Relaxed point defects in ScB2 (P6/mmm)

Each is one defect in a periodic cell, named by the atoms that it adds and removes. Nearby atoms may have rearranged, and its site needn't be the most stable one. Unless it was free, the lattice is the bulk crystal's, which may come from another functional.

One Sc vacancy (B54Sc26), relaxed in r2SCAN:
80
Lattice="4.7134 8.1638 0 4.7134 -8.1638 0 0 0 -10.579" pbc="T T T"
B 4.713 -6.357 -8.767
B 4.713 -4.547 -8.822
B 3.137 -3.631 -8.828
B 6.289 -3.631 -8.828
B 3.132 -1.808 -8.822
B 6.295 -1.808 -8.822
B 1.565 -0.903 -8.767
B 4.713 -0.902 -8.828
B 7.862 -0.903 -8.767
B 1.565 0.903 -8.767
B 4.713 0.902 -8.828
B 7.862 0.903 -8.767
B 3.132 1.808 -8.822
B 6.295 1.808 -8.822
B 3.137 3.631 -8.828
B 6.289 3.631 -8.828
B 4.713 4.547 -8.822
B 4.713 6.357 -8.767
Sc 3.141 -5.441 -7.056
Sc 1.572 -2.723 -7.056
Sc 4.713 -2.721 -7.058
Sc 0 0 -7.064
Sc 3.144 0 -7.056
Sc 6.282 0 -7.056
Sc 1.572 2.723 -7.056
Sc 4.713 2.721 -7.058
Sc 3.141 5.441 -7.056
B 4.713 -6.348 -5.289
B 4.713 -4.533 -5.289
B 3.144 -3.628 -5.289
B 6.283 -3.628 -5.289
B 3.145 -1.815 -5.289
B 6.282 -1.815 -5.289
B 1.572 -0.908 -5.289
B 4.713 -0.909 -5.289
B 7.854 -0.908 -5.289
B 1.572 0.908 -5.289
B 4.713 0.909 -5.289
B 7.854 0.908 -5.289
B 3.145 1.815 -5.289
B 6.282 1.815 -5.289
B 3.144 3.628 -5.289
B 6.283 3.628 -5.289
B 4.713 4.533 -5.289
B 4.713 6.348 -5.289
Sc 3.141 -5.441 -3.523
Sc 1.572 -2.723 -3.523
Sc 4.713 -2.721 -3.521
Sc 0 0 -3.515
Sc 3.144 0 -3.523
Sc 6.282 0 -3.523
Sc 1.572 2.723 -3.523
Sc 4.713 2.721 -3.521
Sc 3.141 5.441 -3.523
B 4.713 -6.357 -1.812
B 4.713 -4.547 -1.757
B 3.137 -3.631 -1.751
B 6.289 -3.631 -1.751
B 3.132 -1.808 -1.757
B 6.295 -1.808 -1.757
B 1.565 -0.903 -1.812
B 4.713 -0.902 -1.751
B 7.862 -0.903 -1.812
B 1.565 0.903 -1.812
B 4.713 0.902 -1.751
B 7.862 0.903 -1.812
B 3.132 1.808 -1.757
B 6.295 1.808 -1.757
B 3.137 3.631 -1.751
B 6.289 3.631 -1.751
B 4.713 4.547 -1.757
B 4.713 6.357 -1.812
Sc 3.163 -5.479 0
Sc 1.55 -2.685 0
Sc 4.713 -2.721 0
Sc 3.1 0 0
Sc 6.327 0 0
Sc 1.55 2.685 0
Sc 4.713 2.721 0
Sc 3.163 5.479 0
